Relaxed surfaces of NiPSe (Pbcn)

Miller indices refer to the conventional cell with roughly a = 13.4 Å, b = 5.6 Å, c = 5.6 Å. A slab's termination, or an adsorbate's site, needn't be the most stable one. Unless it was free, the lattice is the bulk crystal's, which may come from another functional.

A (100) slab (8 Ni, 8 P and 8 Se atoms), relaxed in r2SCAN+rVV10:
24
Lattice="5.6249 0 0 0 5.5787 0 0 0 24.593" pbc="T T F"
Se 2.899 2.103 7.011
Se 0.087 3.476 7.011
Ni 0.81 1.359 7.644
Ni 3.622 4.219 7.644
P 4.405 0.642 7.957
P 1.593 4.936 7.957
P 4.03 0.635 10.128
P 1.217 4.944 10.128
Ni 2.015 1.333 10.562
Ni 4.827 4.246 10.562
Se 5.528 2.097 11.097
Se 2.716 3.482 11.097
Se 2.716 0.693 13.496
Se 5.528 4.886 13.496
Ni 4.827 1.456 14.031
Ni 2.015 4.122 14.031
P 1.217 2.154 14.465
P 4.03 3.424 14.465
P 1.593 2.147 16.636
P 4.405 3.432 16.636
Ni 3.622 1.43 16.949
Ni 0.81 4.149 16.949
Se 0.087 0.686 17.582
Se 2.899 4.892 17.582
